Relaxed surfaces of MgTi5O10 (P21/m)

Miller indices refer to the conventional cell with roughly a = 5.2 Å, b = 10.0 Å, c = 7.5 Å, beta = 109.4°. A slab's termination, or an adsorbate's site, needn't be the most stable one. Unless it was free, the lattice is the bulk crystal's, which may come from another functional.

A (001) slab with H added as an adsorbate (HMg4O40Ti20, net moment 2.6 μB), relaxed in RPBE with the first 48 atoms held:
65
Lattice="5.3004 0 0 0 10.1811 0 0 0 27.6139" pbc="T T F"
O 3.188 5.704 6.198
O 3.188 9.567 6.198
O 2.405 2.545 6.383
Mg 2.231 7.636 6.648
Ti 1.857 0.693 6.814
Ti 1.857 4.397 6.814
O 0.788 6.213 6.871
O 0.788 9.058 6.871
O 5.266 1.202 7.321
O 5.266 3.889 7.321
Ti 4.518 5.702 7.582
Ti 4.518 9.569 7.582
Ti 3.898 2.545 7.849
O 3.709 7.636 8.093
O 2.807 0.772 8.414
O 2.807 4.318 8.414
O 4.772 5.731 9.615
O 4.772 9.541 9.615
O 4.048 2.545 9.955
Ti 3.708 7.636 10.074
Ti 3.259 0.711 10.335
Ti 3.259 4.38 10.335
O 2.401 6.307 10.597
O 2.401 8.965 10.597
O 1.585 1.123 10.987
O 1.585 3.967 10.987
Ti 0.702 5.703 11.225
Ti 0.702 9.569 11.225
Mg 0.228 2.545 11.528
O 5.113 7.636 11.452
O 4.413 0.709 11.921
O 4.413 4.381 11.921
O 0.887 5.8 13.193
O 0.887 9.472 13.193
Mg 5.073 7.636 13.586
O 0.187 2.545 13.662
Ti 4.599 0.612 13.889
Ti 4.599 4.478 13.889
O 3.715 6.214 14.127
O 3.715 9.058 14.127
O 2.9 1.216 14.517
O 2.9 3.875 14.517
Ti 2.041 5.802 14.779
Ti 2.041 9.47 14.779
Ti 1.592 2.545 15.04
O 1.253 7.636 15.159
O 0.528 0.64 15.499
O 0.528 4.45 15.499
O 2.442 5.835 16.702
O 2.341 9.399 16.777
O 1.573 2.562 16.996
Ti 1.349 7.614 17.269
Ti 0.828 0.567 17.525
Ti 0.755 4.439 17.541
O 5.283 6.259 17.752
O 0.004 8.945 17.842
O 4.479 1.092 18.175
O 4.493 3.938 18.267
Ti 3.419 5.768 18.278
Ti 3.545 9.567 18.447
Mg 3.043 2.535 18.499
O 2.815 7.571 18.626
O 2.048 0.724 18.882
O 2.08 4.469 18.905
H 3.676 9.428 20.153

A (001) slab with OH added as an adsorbate (HMg4O41Ti20, net moment 4.9 μB), relaxed in RPBE with the first 48 atoms held:
66
Lattice="5.3004 0 0 0 10.1811 0 0 0 27.6139" pbc="T T F"
O 3.188 5.704 6.198
O 3.188 9.567 6.198
O 2.405 2.545 6.383
Mg 2.231 7.636 6.648
Ti 1.857 0.693 6.814
Ti 1.857 4.397 6.814
O 0.788 6.213 6.871
O 0.788 9.058 6.871
O 5.266 1.202 7.321
O 5.266 3.889 7.321
Ti 4.518 5.702 7.582
Ti 4.518 9.569 7.582
Ti 3.898 2.545 7.849
O 3.709 7.636 8.093
O 2.807 0.772 8.414
O 2.807 4.318 8.414
O 4.772 5.731 9.615
O 4.772 9.541 9.615
O 4.048 2.545 9.955
Ti 3.708 7.636 10.074
Ti 3.259 0.711 10.335
Ti 3.259 4.38 10.335
O 2.401 6.307 10.597
O 2.401 8.965 10.597
O 1.585 1.123 10.987
O 1.585 3.967 10.987
Ti 0.702 5.703 11.225
Ti 0.702 9.569 11.225
Mg 0.228 2.545 11.528
O 5.113 7.636 11.452
O 4.413 0.709 11.921
O 4.413 4.381 11.921
O 0.887 5.8 13.193
O 0.887 9.472 13.193
Mg 5.073 7.636 13.586
O 0.187 2.545 13.662
Ti 4.599 0.612 13.889
Ti 4.599 4.478 13.889
O 3.715 6.214 14.127
O 3.715 9.058 14.127
O 2.9 1.216 14.517
O 2.9 3.875 14.517
Ti 2.041 5.802 14.779
Ti 2.041 9.47 14.779
Ti 1.592 2.545 15.04
O 1.253 7.636 15.159
O 0.528 0.64 15.499
O 0.528 4.45 15.499
O 2.428 5.84 16.701
O 2.355 9.394 16.784
O 1.56 2.557 16.985
Ti 1.322 7.647 17.265
Ti 0.781 0.549 17.506
Ti 0.744 4.448 17.539
O 5.27 6.261 17.756
O 5.275 8.946 17.802
O 4.439 1.093 18.121
O 4.476 3.939 18.26
Ti 3.414 5.756 18.267
Mg 3.023 2.528 18.459
O 2.755 7.566 18.624
Ti 3.498 9.562 18.572
O 2.007 0.705 18.893
O 2.063 4.456 18.902
O 3.877 9.429 20.37
H 3.19 9.276 21.038
